Relaxed crystal structures

PtGa2O5 (C2/m), relaxed in r2SCAN:
{"group": "C2/m", "cell": {"a": 11.953, "b": 3.083, "c": 10.593, "beta": 91.83}, "sites": [["Pt", "4i", 0.7712, 0, 0.1242], ["Ga", "4i", 0.4373, 0, 0.3405], ["Ga", "4i", 0.1783, 0, 0.3986], ["O", "4i", 0.1768, 0, 0.0574], ["O", "4i", 0.37, 0, 0.1798], ["O", "4i", 0.7118, 0, 0.2974], ["O", "4i", 0.0191, 0, 0.3549], ["O", "4i", 0.3385, 0, 0.4739]]}

Pd3Ga2O9 (C2/m), relaxed in r2SCAN:
{"group": "C2/m", "cell": {"a": 11.976, "b": 3.049, "c": 20.922, "beta": 94.39}, "sites": [["Pd", "4i", 0.2387, 0, 0.0622], ["Pd", "4i", 0.716, 0, 0.1864], ["Pd", "4i", 0.1936, 0, 0.3101], ["Ga", "4i", 0.5488, 0, 0.4184], ["Ga", "4i", 0.8128, 0, 0.4487], ["O", "4i", 0.8274, 0, 0.0291], ["O", "4i", 0.6499, 0, 0.0952], ["O", "4i", 0.305, 0, 0.1534], ["O", "4i", 0.1265, 0, 0.2188], ["O", "4i", 0.783, 0, 0.2778], ["O", "4i", 0.5984, 0, 0.3363], ["O", "4i", 0.2677, 0, 0.3974], ["O", "4i", 0.9671, 0, 0.426], ["O", "4i", 0.6588, 0, 0.4867]]}

Pd5Ga4O16 (C2/m), relaxed in r2SCAN:
{"group": "C2/m", "cell": {"a": 11.99, "b": 3.05, "c": 18.914, "beta": 105.02}, "sites": [["Pd", "2a", 0, 0, 0], ["Pd", "4i", 0.5967, 0, 0.1419], ["Pd", "4i", 0.1927, 0, 0.2832], ["Ga", "4i", 0.9025, 0, 0.407], ["Ga", "4i", 0.6565, 0, 0.4414], ["O", "4i", 0.6084, 0, 0.0379], ["O", "4i", 0.9881, 0, 0.1041], ["O", "4i", 0.2055, 0, 0.1792], ["O", "4i", 0.5842, 0, 0.2462], ["O", "4i", 0.8034, 0, 0.3133], ["O", "4i", 0.1704, 0, 0.3827], ["O", "4i", 0.4886, 0, 0.4157], ["O", "4i", 0.8331, 0, 0.4848]]}

Pt2Ga2O7 (P2/m), relaxed in r2SCAN:
{"group": "P2/m", "cell": {"a": 10.393, "b": 3.113, "c": 15.028, "beta": 90.71}, "sites": [["Pt", "1b", 0, 0.5, 0], ["Pt", "1h", 0.5, 0.5, 0.5], ["Pt", "2m", 0.7061, 0, 0.0647], ["Pt", "2n", 0.0888, 0.5, 0.3673], ["Pt", "2m", 0.7958, 0, 0.4364], ["Ga", "2m", 0.3767, 0, 0.3066], ["Ga", "2n", 0.4208, 0.5, 0.1264], ["Ga", "2m", 0.1345, 0, 0.1732], ["Ga", "2n", 0.663, 0.5, 0.2606], ["O", "2m", 0.3116, 0, 0.1762], ["O", "2n", 0.485, 0.5, 0.2563], ["O", "2n", 0.0777, 0.5, 0.1224], ["O", "2m", 0.7144, 0, 0.3139], ["O", "2n", 0.2704, 0.5, 0.3294], ["O", "2m", 0.5236, 0, 0.1001], ["O", "2m", 0.0566, 0, 0.284], ["O", "2m", 0.1066, 0, 0.4494], ["O", "2n", 0.897, 0.5, 0.3897], ["O", "2n", 0.6914, 0.5, 0.4807], ["O", "2m", 0.4759, 0, 0.4161], ["O", "2n", 0.7371, 0.5, 0.1487], ["O", "2n", 0.6823, 0.5, 0.9819], ["O", "2m", 0.8969, 0, 0.0434]]}
